Relaxed structures from a DFT study of these cases:
- tetrakis(dimethylamido)hafnium adsorbed on a full inhibitor layer of (dimethylamino)trimethylsilane (bound by SiMe3(NMe2) → SiC5H14N* + ½ H2; 1.9 per nm²), less one molecule per cell, on bare Ru(0001)
- the reaction [C5H14NSi]* + Hf(NMe2)4 → NMe2* + [C5H14NSi]Hf(NMe2)3* (Hf(NMe2)4 = tetrakis(dimethylamido)hafnium) at a full inhibitor layer of (dimethylamino)trimethylsilane (bound by SiMe3(NMe2) → SiC5H14N* + ½ H2; 1.9 per nm²) on bare Ru(0001)
- the reaction Hf(NMe2)4 → C8H23HfN4* + H* (by C-H scission; Hf(NMe2)4 = tetrakis(dimethylamido)hafnium) at a full inhibitor layer of (dimethylamino)trimethylsilane (bound by SiMe3(NMe2) → SiC5H14N* + ½ H2; 1.9 per nm²), less one molecule per cell, on bare Ru(0001)
- tetrakis(dimethylamido)hafnium adsorbed on a full inhibitor layer of (dimethylamino)trimethylsilane (bound by SiMe3(NMe2) → SiC5H14N* + ½ H2; 1.9 per nm²) on bare Ru(0001)
- the reaction Hf(NMe2)4 → C8H23HfN4* + H* (by C-H scission; Hf(NMe2)4 = tetrakis(dimethylamido)hafnium) at a full inhibitor layer of (dimethylamino)trimethylsilane (bound by SiMe3(NMe2) → SiC5H14N* + ½ H2; 1.9 per nm²) on bare Ru(0001)

They can include metastable forms and reference structures, such as a clean host or a free molecule. Learned potentials proposed many of the starting structures, and made any amorphous part.

A slab (C15H42N3Ru100Si3), relaxed in r2SCAN+rVV10 with the first 50 atoms held:
163
Lattice="13.485 0 0 -6.7425 11.6784 0 0 0 25" pbc="T T F"
Ru 0 1.557 6
Ru 2.697 1.557 6
Ru 5.394 1.557 6
Ru 8.091 1.557 6
Ru 10.788 1.557 6
Ru -1.349 3.893 6
Ru 1.348 3.893 6
Ru 4.045 3.893 6
Ru 6.742 3.893 6
Ru 9.439 3.893 6
Ru -2.697 6.229 6
Ru 0 6.229 6
Ru 2.697 6.229 6
Ru 5.394 6.229 6
Ru 8.091 6.229 6
Ru -4.046 8.564 6
Ru -1.349 8.564 6
Ru 1.348 8.564 6
Ru 4.045 8.564 6
Ru 6.742 8.564 6
Ru -5.394 10.9 6
Ru -2.697 10.9 6
Ru 0 10.9 6
Ru 2.697 10.9 6
Ru 5.394 10.9 6
Ru 1.348 0.779 8.126
Ru 4.045 0.779 8.126
Ru 6.742 0.779 8.126
Ru 9.439 0.779 8.126
Ru 12.136 0.779 8.126
Ru 0 3.114 8.126
Ru 2.697 3.114 8.126
Ru 5.394 3.114 8.126
Ru 8.091 3.114 8.126
Ru 10.788 3.114 8.126
Ru -1.349 5.45 8.126
Ru 1.348 5.45 8.126
Ru 4.045 5.45 8.126
Ru 6.742 5.45 8.126
Ru 9.439 5.45 8.126
Ru -2.697 7.786 8.126
Ru 0 7.786 8.126
Ru 2.697 7.786 8.126
Ru 5.394 7.786 8.126
Ru 8.091 7.786 8.126
Ru -4.046 10.121 8.126
Ru -1.349 10.121 8.126
Ru 1.348 10.121 8.126
Ru 4.045 10.121 8.126
Ru 6.742 10.121 8.126
Ru 8.092 1.558 10.23
Ru 1.351 3.885 10.247
Ru 4.045 3.89 10.25
Ru -2.693 6.223 10.25
Ru 8.075 6.224 10.249
Ru -4.055 8.574 10.24
Ru 4.039 8.564 10.239
Ru 6.732 8.565 10.236
Ru -5.377 10.9 10.204
Ru -2.709 10.896 10.231
Ru 0.011 1.551 10.266
Ru 2.676 1.554 10.271
Ru 5.419 1.564 10.255
Ru 10.791 1.557 10.259
Ru -1.341 3.893 10.251
Ru 6.743 3.903 10.257
Ru 9.437 3.885 10.252
Ru -0.005 6.231 10.252
Ru 2.695 6.23 10.255
Ru 5.399 6.227 10.259
Ru -1.346 8.56 10.254
Ru 1.348 8.571 10.257
Ru 0.017 10.898 10.255
Ru 2.686 10.9 10.261
Ru 5.395 10.908 10.26
Ru 4.072 0.817 12.296
Ru 6.705 0.751 12.345
Ru 9.451 0.803 12.295
Ru 12.071 0.777 12.309
Ru 2.726 3.119 12.299
Ru 5.366 3.12 12.287
Ru 8.096 3.081 12.29
Ru 10.762 3.096 12.29
Ru 4.029 5.444 12.288
Ru -1.343 5.475 12.279
Ru 1.36 5.473 12.285
Ru 9.454 5.455 12.299
Ru 8.124 7.727 12.326
Ru -2.706 7.805 12.305
Ru -0.002 7.759 12.295
Ru 2.724 7.765 12.283
Ru 5.368 7.805 12.284
Ru -4.046 10.116 12.34
Ru -1.378 10.133 12.297
Ru 4.062 10.12 12.288
Ru 6.74 10.107 12.311
Ru -0.021 3.171 12.405
Ru 6.7 5.449 12.402
Ru 1.387 10.098 12.402
Ru 1.336 0.81 12.504
C -5.293 10.85 13.764
H 7.129 10.363 14.046
C 9.151 6.917 14.063
C -1.046 11.61 14.074
H 9.533 5.826 14.177
H -1.478 10.532 14.163
H 4.873 0.53 14.52
H -3.486 7.503 14.484
Si 0.719 1.67 14.638
N 0.006 3.375 14.615
H 1.896 4.327 14.749
N 6.659 5.471 14.73
H 1.428 7.877 14.744
N 1.348 9.985 14.726
H 11.451 2.837 14.834
H 6.426 3.377 14.77
H 0.496 5.419 14.786
H -0.218 8.541 14.781
H -4.876 10.824 14.78
H 8.107 3.922 14.861
H -1.694 4.576 14.912
H 4.64 4.884 14.871
H 4.889 6.635 14.924
H 3.311 9.229 14.887
H 8.749 1.523 14.984
H 6.133 8.647 15.027
H 3.202 10.993 14.96
H 11.969 0.55 15.072
C 0.877 4.442 15.123
C -1.323 3.583 15.2
C 7.088 4.14 15.197
C 0.803 8.678 15.157
C 5.292 5.678 15.256
Si 7.784 6.773 15.322
C 2.72 10.068 15.276
Si 0.323 11.362 15.324
H 2.986 2.436 15.45
C 12.897 0.716 15.631
C 8.163 1.106 15.809
C 2.184 1.805 15.84
C 6.814 8.288 15.801
H 6.538 11.411 15.909
H 2.608 0.809 15.996
H 7.523 9.094 16.016
H 7.53 1.898 16.213
H 0.897 4.438 16.222
H -1.279 3.531 16.298
H 7.047 4.072 16.292
H 0.796 8.59 16.251
H 5.283 5.633 16.356
H 2.712 10.012 16.374
H 8.841 0.796 16.609
H 12.648 1.249 16.553
H 6.25 8.093 16.717
H 1.872 2.191 16.817
H 9.218 5.315 16.79
H -1.208 10.012 16.794
C 8.561 6.177 16.93
C -0.497 10.829 16.932
H 5.687 0.007 17.325
H 9.17 6.991 17.334
H 7.819 5.921 17.691
H 0.223 10.531 17.699

A slab (C15H42N3Ru100Si3), relaxed in r2SCAN+rVV10 with the first 50 atoms held:
163
Lattice="13.485 0 0 -6.7425 11.6784 0 0 0 25" pbc="T T F"
Ru 0 1.557 6
Ru 2.697 1.557 6
Ru 5.394 1.557 6
Ru 8.091 1.557 6
Ru 10.788 1.557 6
Ru -1.349 3.893 6
Ru 1.348 3.893 6
Ru 4.045 3.893 6
Ru 6.742 3.893 6
Ru 9.439 3.893 6
Ru -2.697 6.229 6
Ru 0 6.229 6
Ru 2.697 6.229 6
Ru 5.394 6.229 6
Ru 8.091 6.229 6
Ru -4.046 8.564 6
Ru -1.349 8.564 6
Ru 1.348 8.564 6
Ru 4.045 8.564 6
Ru 6.742 8.564 6
Ru -5.394 10.9 6
Ru -2.697 10.9 6
Ru 0 10.9 6
Ru 2.697 10.9 6
Ru 5.394 10.9 6
Ru 1.348 0.779 8.126
Ru 4.045 0.779 8.126
Ru 6.742 0.779 8.126
Ru 9.439 0.779 8.126
Ru 12.136 0.779 8.126
Ru 0 3.114 8.126
Ru 2.697 3.114 8.126
Ru 5.394 3.114 8.126
Ru 8.091 3.114 8.126
Ru 10.788 3.114 8.126
Ru -1.349 5.45 8.126
Ru 1.348 5.45 8.126
Ru 4.045 5.45 8.126
Ru 6.742 5.45 8.126
Ru 9.439 5.45 8.126
Ru -2.697 7.786 8.126
Ru 0 7.786 8.126
Ru 2.697 7.786 8.126
Ru 5.394 7.786 8.126
Ru 8.091 7.786 8.126
Ru -4.046 10.121 8.126
Ru -1.349 10.121 8.126
Ru 1.348 10.121 8.126
Ru 4.045 10.121 8.126
Ru 6.742 10.121 8.126
Ru 2.698 1.56 10.227
Ru 10.78 1.559 10.239
Ru 2.691 6.22 10.242
Ru 5.395 6.245 10.204
Ru -4.042 8.567 10.25
Ru -1.349 8.567 10.249
Ru 1.343 8.558 10.246
Ru 4.045 8.552 10.25
Ru 6.742 8.555 10.245
Ru -2.7 10.893 10.248
Ru 2.698 10.913 10.238
Ru 5.397 10.898 10.248
Ru 0.004 1.57 10.256
Ru 5.397 1.559 10.255
Ru 8.093 1.559 10.255
Ru -1.336 3.881 10.271
Ru 1.339 3.886 10.251
Ru 4.056 3.897 10.255
Ru 6.749 3.903 10.253
Ru 9.435 3.899 10.257
Ru -2.695 6.22 10.258
Ru -0.003 6.226 10.257
Ru 8.082 6.221 10.262
Ru -5.383 10.902 10.252
Ru -0.016 10.904 10.255
Ru 1.321 0.747 12.322
Ru 4.041 0.779 12.292
Ru 6.717 0.757 12.293
Ru 9.462 0.786 12.276
Ru 12.135 0.769 12.312
Ru 2.729 3.104 12.272
Ru 5.347 3.083 12.289
Ru 10.79 3.116 12.287
Ru -1.353 5.461 12.301
Ru 1.341 5.473 12.293
Ru 4.031 5.46 12.319
Ru 9.463 5.466 12.309
Ru -2.707 7.77 12.306
Ru -0.037 7.761 12.307
Ru 5.408 7.823 12.35
Ru 8.133 7.801 12.296
Ru -4.009 10.087 12.305
Ru -1.378 10.122 12.3
Ru 1.359 10.125 12.3
Ru 4.034 10.085 12.314
Ru 6.765 10.107 12.32
Ru 0.044 3.131 12.42
Ru 8.104 3.066 12.392
Ru 2.63 7.841 12.361
Ru 6.77 5.42 12.484
C 5.428 6.354 13.731
C 0.074 0.165 14.012
H 4.472 5.682 14.046
C 2.622 9.227 14.012
H 1.807 10.053 14.146
H 12.455 0.475 14.19
H 3.59 9.806 14.239
H 6.848 10.802 14.426
N 8.013 2.897 14.599
H 7.626 0.826 14.666
H 6.169 1.85 14.674
Si 7.213 4.56 14.656
H 5.623 6.771 14.726
H 3.305 1.645 14.827
N 0.355 3.021 14.751
H 2.339 3.798 14.773
H 9.957 3.611 14.904
H 1.045 5.008 14.85
C 7.194 1.766 15.045
H 9.794 1.845 14.962
H -1.251 4.371 14.965
H 11.805 2.662 15.129
C 9.32 2.795 15.242
C 1.353 4.011 15.195
H 9.361 5.79 15.201
H 0.077 7.389 15.175
Si 0.843 1.334 15.258
C -0.928 3.408 15.372
H 4.952 3.678 15.436
H 2.938 6.14 15.389
H -0.189 9.1 15.433
H 2.925 0.126 15.622
C 2.672 1.191 15.594
C 8.372 5.67 15.653
H 7.931 6.672 15.674
Si 2.217 8.476 15.722
C 0.372 8.238 15.803
C 5.79 4.23 15.87
H 7.165 1.702 16.141
C 3.093 6.896 16.157
H 9.226 2.837 16.337
H 1.43 4.037 16.293
H 5.395 5.169 16.258
H 4.167 7.031 16.276
H 4.539 10.565 16.366
H 2.324 11.652 16.356
H -0.835 3.492 16.462
H 2.917 1.627 16.568
H 6.168 3.663 16.726
H 8.491 5.326 16.686
H 0.053 8.025 16.827
H 0.894 10.717 16.838
C 0.04 0.994 16.924
H 12.434 0.984 16.89
N 2.699 9.64 16.927
C 1.953 10.877 17.046
H 2.696 6.526 17.107
H 4.685 8.954 17.095
C 4.117 9.884 17.127
H 0.367 0.006 17.261
H 0.352 1.715 17.686
H 4.289 10.347 18.105
H 2.04 11.28 18.064

A slab (C23H66HfN7Ru100Si3), relaxed in r2SCAN+rVV10 with the first 50 atoms held:
200
Lattice="13.485 0 0 -6.7425 11.6784 0 0 0 30" pbc="T T F"
Ru 0 1.557 6
Ru 2.697 1.557 6
Ru 5.394 1.557 6
Ru 8.091 1.557 6
Ru 10.788 1.557 6
Ru -1.349 3.893 6
Ru 1.348 3.893 6
Ru 4.045 3.893 6
Ru 6.742 3.893 6
Ru 9.439 3.893 6
Ru -2.697 6.229 6
Ru 0 6.229 6
Ru 2.697 6.229 6
Ru 5.394 6.229 6
Ru 8.091 6.229 6
Ru -4.046 8.564 6
Ru -1.349 8.564 6
Ru 1.348 8.564 6
Ru 4.045 8.564 6
Ru 6.742 8.564 6
Ru -5.394 10.9 6
Ru -2.697 10.9 6
Ru 0 10.9 6
Ru 2.697 10.9 6
Ru 5.394 10.9 6
Ru 1.348 0.779 8.126
Ru 4.045 0.779 8.126
Ru 6.742 0.779 8.126
Ru 9.439 0.779 8.126
Ru 12.136 0.779 8.126
Ru 0 3.114 8.126
Ru 2.697 3.114 8.126
Ru 5.394 3.114 8.126
Ru 8.091 3.114 8.126
Ru 10.788 3.114 8.126
Ru -1.349 5.45 8.126
Ru 1.348 5.45 8.126
Ru 4.045 5.45 8.126
Ru 6.742 5.45 8.126
Ru 9.439 5.45 8.126
Ru -2.697 7.786 8.126
Ru 0 7.786 8.126
Ru 2.697 7.786 8.126
Ru 5.394 7.786 8.126
Ru 8.091 7.786 8.126
Ru -4.046 10.121 8.126
Ru -1.349 10.121 8.126
Ru 1.348 10.121 8.126
Ru 4.045 10.121 8.126
Ru 6.742 10.121 8.126
Ru 2.693 1.555 10.228
Ru 10.778 1.562 10.249
Ru 4.044 3.897 10.246
Ru 6.743 3.886 10.245
Ru 0.005 6.231 10.24
Ru 2.694 6.228 10.225
Ru 5.391 6.224 10.24
Ru 8.091 6.222 10.246
Ru -1.35 8.564 10.239
Ru 1.353 8.558 10.241
Ru 2.701 10.909 10.244
Ru 0.006 1.571 10.263
Ru 5.397 1.557 10.261
Ru 8.086 1.56 10.264
Ru -1.35 3.888 10.255
Ru 1.334 3.889 10.251
Ru 9.431 3.886 10.254
Ru -2.696 6.232 10.256
Ru -4.051 8.579 10.273
Ru 4.044 8.561 10.266
Ru 6.743 8.57 10.255
Ru -5.371 10.899 10.279
Ru -2.71 10.896 10.254
Ru 0 10.911 10.259
Ru 5.401 10.9 10.253
Ru 1.285 0.779 12.338
Ru 4.035 0.803 12.289
Ru 6.747 0.779 12.289
Ru 9.438 0.809 12.293
Ru 12.133 0.777 12.309
Ru 2.695 3.121 12.267
Ru 5.358 3.117 12.298
Ru 10.774 3.107 12.286
Ru -1.356 5.478 12.289
Ru 1.36 5.485 12.273
Ru 4.004 5.466 12.268
Ru 6.732 5.484 12.305
Ru 9.479 5.464 12.28
Ru -2.694 7.746 12.293
Ru -0.018 7.747 12.291
Ru 5.401 7.759 12.299
Ru 8.12 7.783 12.304
Ru -1.326 10.113 12.288
Ru 1.365 10.124 12.312
Ru 4.042 10.107 12.327
Ru 6.767 10.079 12.3
Ru 8.069 3.12 12.393
Ru -0.008 3.164 12.405
Ru 2.688 7.825 12.364
Ru -3.985 10.108 12.47
C 2.693 9.222 14.027
H 5.753 11.64 14.01
C 0.116 0.323 14.117
H 1.812 9.96 14.185
H -1.256 10.411 14.233
H 3.618 9.869 14.255
H 4.162 0.631 14.372
H 4.741 2.829 14.381
C 6.696 5.969 14.375
H 2.297 2.912 14.641
H 1.811 4.625 14.587
H -6.209 11.085 14.57
N 0.205 3.266 14.71
N 7.947 3.267 14.7
H 10.045 3.294 14.721
H 7.588 6.521 14.712
H 5.825 6.573 14.663
H -1.931 8.783 14.687
N -3.373 10.36 14.721
H 2.462 0.574 14.937
H 8.672 1.305 14.932
H 6.911 1.433 14.913
H 9.292 4.892 14.85
H -0.394 5.273 14.873
H 3.43 6.137 14.944
C -2.009 9.858 14.881
C 3.432 0.103 15.046
C 1.586 3.651 15.039
H -1.699 4.098 15.048
H 0.217 7.444 14.958
H 10.85 1.444 15.191
C 9.213 3.845 15.166
H 6.845 8.938 15.169
C 7.827 1.913 15.27
C 5.031 3.39 15.288
C -0.662 4.299 15.296
Si 6.619 4.364 15.277
H -2.329 6.69 15.331
Si -0.163 1.633 15.396
H 4.212 4.077 15.504
Si 2.477 8.28 15.647
C 0.66 7.906 15.849
C 3.435 6.697 15.884
H -1.604 10.09 15.883
C 11.567 1.491 16.011
H 2.16 11.075 16.036
H 3.834 0.281 16.057
H 5.081 2.655 16.101
H 1.739 3.732 16.125
H 0.105 8.821 16.066
H 5.676 9.926 16.055
H 4.472 6.859 16.176
C 6.434 9.138 16.172
H 9.294 3.791 16.262
H 7.827 1.939 16.371
H -0.543 4.345 16.39
C -2.502 6.495 16.395
Hf -4.137 9.198 16.434
H 11.522 0.528 16.533
H -2.755 5.435 16.499
H 5.912 8.228 16.494
H 11.269 2.267 16.72
H 2.957 6.084 16.655
H 0.517 7.224 16.692
H 1.916 1.564 16.862
H -1.556 6.645 16.937
N -3.56 7.318 16.927
N 2.971 9.36 16.936
C 0.839 1.452 16.966
C 2.293 10.638 17.028
C 6.913 4.708 17.107
N 7.474 9.499 17.118
H 7.673 5.477 17.24
H 0.635 0.45 17.352
H 5.978 5.102 17.519
H 1.299 10.564 17.504
H 2.883 11.345 17.622
H 0.495 2.172 17.715
H 7.188 3.834 17.706
H -1.568 8.593 17.981
N -3.09 10.054 17.957
H 3.805 7.89 18.187
H 2.365 -0.001 18.321
H 9.349 5.83 18.317
C -3.885 6.898 18.282
C 3.238 8.819 18.255
H -1.014 10.242 18.3
H 4.085 0.398 18.431
C -1.838 9.53 18.468
C 6.948 9.669 18.451
H 6.205 10.482 18.491
C -3.409 11.295 18.631
H 8.749 7.456 18.679
H 2.317 8.616 18.83
H 6.437 8.759 18.8
H 3.833 9.53 18.841
H -3.031 7.05 18.96
H 7.748 9.902 19.156
H -1.89 9.354 19.552
H -3.435 11.151 19.721

A slab (C15H42N3Ru100Si3), relaxed in r2SCAN+rVV10 with the first 50 atoms held:
163
Lattice="13.485 0 0 -6.7425 11.6784 0 0 0 25" pbc="T T F"
Ru 0 1.557 6
Ru 2.697 1.557 6
Ru 5.394 1.557 6
Ru 8.091 1.557 6
Ru 10.788 1.557 6
Ru -1.349 3.893 6
Ru 1.348 3.893 6
Ru 4.045 3.893 6
Ru 6.742 3.893 6
Ru 9.439 3.893 6
Ru -2.697 6.229 6
Ru 0 6.229 6
Ru 2.697 6.229 6
Ru 5.394 6.229 6
Ru 8.091 6.229 6
Ru -4.046 8.564 6
Ru -1.349 8.564 6
Ru 1.348 8.564 6
Ru 4.045 8.564 6
Ru 6.742 8.564 6
Ru -5.394 10.9 6
Ru -2.697 10.9 6
Ru 0 10.9 6
Ru 2.697 10.9 6
Ru 5.394 10.9 6
Ru 1.348 0.779 8.126
Ru 4.045 0.779 8.126
Ru 6.742 0.779 8.126
Ru 9.439 0.779 8.126
Ru 12.136 0.779 8.126
Ru 0 3.114 8.126
Ru 2.697 3.114 8.126
Ru 5.394 3.114 8.126
Ru 8.091 3.114 8.126
Ru 10.788 3.114 8.126
Ru -1.349 5.45 8.126
Ru 1.348 5.45 8.126
Ru 4.045 5.45 8.126
Ru 6.742 5.45 8.126
Ru 9.439 5.45 8.126
Ru -2.697 7.786 8.126
Ru 0 7.786 8.126
Ru 2.697 7.786 8.126
Ru 5.394 7.786 8.126
Ru 8.091 7.786 8.126
Ru -4.046 10.121 8.126
Ru -1.349 10.121 8.126
Ru 1.348 10.121 8.126
Ru 4.045 10.121 8.126
Ru 6.742 10.121 8.126
Ru 8.091 1.562 10.247
Ru -1.34 3.893 10.249
Ru 4.047 3.901 10.249
Ru 9.435 3.888 10.234
Ru -0.002 6.23 10.248
Ru -4.046 8.568 10.243
Ru -2.678 10.892 10.225
Ru 0.002 10.898 10.25
Ru 2.696 10.898 10.249
Ru 0.01 1.569 10.254
Ru 2.7 1.56 10.252
Ru 5.396 1.561 10.266
Ru 10.786 1.551 10.257
Ru 1.344 3.887 10.264
Ru 6.746 3.9 10.264
Ru -2.701 6.211 10.261
Ru 2.693 6.231 10.252
Ru 5.396 6.226 10.254
Ru 8.082 6.215 10.253
Ru -1.339 8.569 10.255
Ru 1.349 8.564 10.252
Ru 4.042 8.567 10.251
Ru 6.73 8.569 10.257
Ru -5.39 10.91 10.254
Ru 5.392 10.901 10.255
Ru 1.311 0.754 12.341
Ru 4.062 0.761 12.318
Ru 6.764 0.825 12.307
Ru 9.446 0.788 12.292
Ru 12.102 0.764 12.277
Ru 2.72 3.133 12.308
Ru 5.387 3.113 12.288
Ru 8.105 3.097 12.297
Ru 10.755 3.126 12.282
Ru -1.326 5.464 12.288
Ru 1.359 5.483 12.293
Ru 4.012 5.455 12.284
Ru 9.424 5.495 12.348
Ru -2.671 7.744 12.292
Ru 0.008 7.784 12.299
Ru 2.693 7.78 12.301
Ru 5.356 7.812 12.299
Ru 8.105 7.793 12.289
Ru -4.02 10.126 12.296
Ru 1.36 10.112 12.316
Ru 4.048 10.129 12.302
Ru 6.737 10.107 12.293
Ru -0.021 3.129 12.395
Ru 6.705 5.438 12.402
Ru -1.343 10.123 12.367
C -2.531 10.757 14.032
C 9.219 6.797 14.058
H 8.524 7.73 14.14
H 4.011 0.193 14.231
H -3.551 10.259 14.213
C 0.927 0.416 14.432
H 1.358 10.558 14.392
H 11.168 3.237 14.515
H 2.806 3.555 14.526
H -3.319 7.194 14.48
H 6.908 1.061 14.637
H 6.694 11.619 14.634
N -0.213 3.128 14.678
N 6.617 5.568 14.723
H 4.748 6.557 14.718
H 11.801 1.589 14.761
H -0.889 5.126 14.829
H 6.149 7.649 14.754
H -5.071 11.407 14.848
H 4.989 4.246 14.886
H 0.867 4.939 14.935
C 11.933 2.638 15.039
H 6.573 3.462 14.975
H 8.979 3.367 15.075
C 5.753 6.699 15.132
H -1.079 7.924 15.147
C -0.085 4.491 15.229
C 6.006 4.342 15.279
Si 8.313 5.779 15.333
Si 1.017 1.989 15.372
H 3.491 2.181 15.395
C 2.654 2.882 15.392
H 0.987 9.246 15.549
C 1.084 10.327 15.461
C 6.752 0.763 15.706
Si -1.683 10.3 15.673
C 8.994 4.13 15.858
N -0.11 11.014 15.855
C -1.519 8.47 15.987
H 1.95 10.669 16.041
H 5.856 1.277 16.06
H 11.748 2.746 16.117
H 10.03 4.276 16.172
H 5.671 6.763 16.225
H -2.502 8.043 16.199
H 7.62 1.146 16.257
H 2.733 3.519 16.28
H -0.166 4.483 16.326
H 5.952 4.388 16.378
H 8.439 3.764 16.727
H 7.924 7.822 16.751
H 3.834 0.412 16.944
C 8.241 6.79 16.919
H -0.898 8.317 16.875
H -3.767 10.556 16.983
C -2.772 11.01 17.028
C 0.559 1.701 17.176
H -0.342 1.095 17.286
H 9.243 6.819 17.358
H 1.377 1.151 17.65
H 0.422 2.626 17.745
H 7.577 6.35 17.669
H -2.348 10.801 18.013

A slab (C23H66HfN7Ru100Si3), relaxed in r2SCAN+rVV10 with the first 50 atoms held:
200
Lattice="13.485 0 0 -6.7425 11.6784 0 0 0 30" pbc="T T F"
Ru 0 1.557 6
Ru 2.697 1.557 6
Ru 5.394 1.557 6
Ru 8.091 1.557 6
Ru 10.788 1.557 6
Ru -1.349 3.893 6
Ru 1.348 3.893 6
Ru 4.045 3.893 6
Ru 6.742 3.893 6
Ru 9.439 3.893 6
Ru -2.697 6.229 6
Ru 0 6.229 6
Ru 2.697 6.229 6
Ru 5.394 6.229 6
Ru 8.091 6.229 6
Ru -4.046 8.564 6
Ru -1.349 8.564 6
Ru 1.348 8.564 6
Ru 4.045 8.564 6
Ru 6.742 8.564 6
Ru -5.394 10.9 6
Ru -2.697 10.9 6
Ru 0 10.9 6
Ru 2.697 10.9 6
Ru 5.394 10.9 6
Ru 1.348 0.779 8.126
Ru 4.045 0.779 8.126
Ru 6.742 0.779 8.126
Ru 9.439 0.779 8.126
Ru 12.136 0.779 8.126
Ru 0 3.114 8.126
Ru 2.697 3.114 8.126
Ru 5.394 3.114 8.126
Ru 8.091 3.114 8.126
Ru 10.788 3.114 8.126
Ru -1.349 5.45 8.126
Ru 1.348 5.45 8.126
Ru 4.045 5.45 8.126
Ru 6.742 5.45 8.126
Ru 9.439 5.45 8.126
Ru -2.697 7.786 8.126
Ru 0 7.786 8.126
Ru 2.697 7.786 8.126
Ru 5.394 7.786 8.126
Ru 8.091 7.786 8.126
Ru -4.046 10.121 8.126
Ru -1.349 10.121 8.126
Ru 1.348 10.121 8.126
Ru 4.045 10.121 8.126
Ru 6.742 10.121 8.126
Ru 2.704 1.563 10.233
Ru 10.787 1.56 10.249
Ru -1.344 3.895 10.247
Ru 4.046 3.893 10.247
Ru -0.002 6.232 10.245
Ru -4.052 8.552 10.249
Ru 1.34 8.575 10.247
Ru 4.052 8.566 10.242
Ru -5.387 10.909 10.242
Ru -2.678 10.892 10.226
Ru 2.694 10.889 10.237
Ru 5.393 10.893 10.244
Ru 0.009 1.576 10.254
Ru 5.395 1.554 10.257
Ru 8.085 1.556 10.256
Ru 1.342 3.887 10.259
Ru 6.737 3.898 10.258
Ru 9.436 3.897 10.252
Ru -2.703 6.229 10.252
Ru 2.692 6.218 10.256
Ru 5.399 6.226 10.252
Ru 8.083 6.221 10.268
Ru 6.753 8.549 10.256
Ru -1.343 8.571 10.251
Ru 0.005 10.879 10.275
Ru 1.287 0.787 12.32
Ru 4.056 0.775 12.316
Ru 6.757 0.805 12.292
Ru 9.413 0.828 12.283
Ru 12.159 0.775 12.287
Ru 2.714 3.119 12.292
Ru 5.377 3.078 12.286
Ru 8.096 3.09 12.292
Ru 10.754 3.135 12.283
Ru 4.015 5.436 12.291
Ru 9.461 5.44 12.303
Ru -1.354 5.496 12.28
Ru 1.347 5.465 12.289
Ru -2.683 7.75 12.288
Ru 2.684 7.736 12.269
Ru -0.017 7.786 12.305
Ru 5.384 7.797 12.276
Ru -4.028 10.12 12.285
Ru 4.001 10.113 12.321
Ru 6.741 10.104 12.277
Ru -0.026 3.163 12.403
Ru 6.706 5.414 12.397
Ru 8.073 7.777 12.379
Ru -1.374 10.117 12.401
Ru 1.425 10.117 12.414
C -2.691 10.809 14.021
C 0.17 0.383 14.124
N 2.926 10.128 14.144
H -3.828 10.502 14.099
H 3.994 0.258 14.224
H 12.517 0.535 14.189
H 9.615 0.572 14.434
H 2.957 8.021 14.481
C 7.642 7.989 14.495
H 4.317 5.194 14.571
H 7.037 11.056 14.571
N -0.215 3.216 14.732
H -2.167 3.995 14.651
N 6.43 5.302 14.737
H 9.952 5.65 14.705
H 6.651 8.448 14.665
H 6.722 0.266 14.755
H 2.89 2.788 14.761
H 5.692 3.333 14.83
H 11.382 2.239 14.857
H 7.453 3.444 14.865
H 1.374 4.611 14.925
H -0.246 5.311 14.936
H 4.963 6.827 14.874
H 8.356 8.704 14.926
C 3.23 8.968 14.979
H 0.554 9.594 15.028
C 3.124 11.314 14.968
C -1.631 3.179 15.149
C 5.086 5.772 15.117
H -1.471 7.811 15.107
C 6.537 3.918 15.225
H 4.304 8.93 15.213
Si 0.656 1.745 15.293
C 0.353 4.462 15.283
H -3.205 7.872 15.276
H 4.167 11.395 15.309
Si 7.676 6.412 15.438
C 2.433 2.235 15.592
C 9.294 5.487 15.57
H 9.146 4.41 15.666
C -2.272 8.232 15.719
Si -2.322 10.077 15.675
C 6.378 0.349 15.804
H 5.511 1.014 15.815
H 3.042 1.345 15.751
H 2.69 8.988 15.935
H 2.487 11.3 15.866
C 0.367 9.712 16.105
H -1.729 3.313 16.236
H 4.904 5.623 16.193
H 6.503 3.881 16.328
N -0.731 10.684 16.34
H 7.198 0.795 16.386
H 0.341 4.447 16.386
H 2.479 2.851 16.496
H 9.839 5.826 16.456
H 0.1 8.743 16.526
H -4.559 10.694 16.534
H 1.268 10.078 16.588
H -2.214 7.843 16.741
H 12.441 0.988 16.992
C -0.005 1.326 17.018
C -3.563 10.642 16.986
C 7.172 6.737 17.238
H 6.253 7.321 17.32
H 4.588 2.329 17.417
H -3.376 11.634 17.415
H 0.589 0.516 17.452
H 0.057 2.177 17.704
H 7.972 7.322 17.707
H 7.052 5.823 17.83
H -3.619 9.922 17.807
H 9.489 1.139 18.13
H 3.099 10.4 18.305
C 4.656 2.426 18.5
Hf -0.662 11.208 18.475
H 7.978 1.845 18.728
H 5.244 3.329 18.719
H -0.066 8.221 18.714
N 1.321 11.418 18.824
C 8.704 1.045 18.894
H 3.639 2.591 18.883
H 1.819 9.374 18.97
C 2.286 10.359 19.045
N 5.257 1.253 19.09
H -1.638 7.575 19.186
C -0.859 8.299 19.462
N -1.396 9.644 19.522
H 9.177 1.211 19.872
H 2.745 10.434 20.041
H -3.306 9.026 20.174
H -0.438 7.983 20.427
C 5.447 1.383 20.525
C -2.505 9.724 20.454
H -2.934 10.728 20.464
H 6.074 2.25 20.773
H 5.95 0.496 20.938
H 4.492 1.489 21.059
H -2.194 9.472 21.478
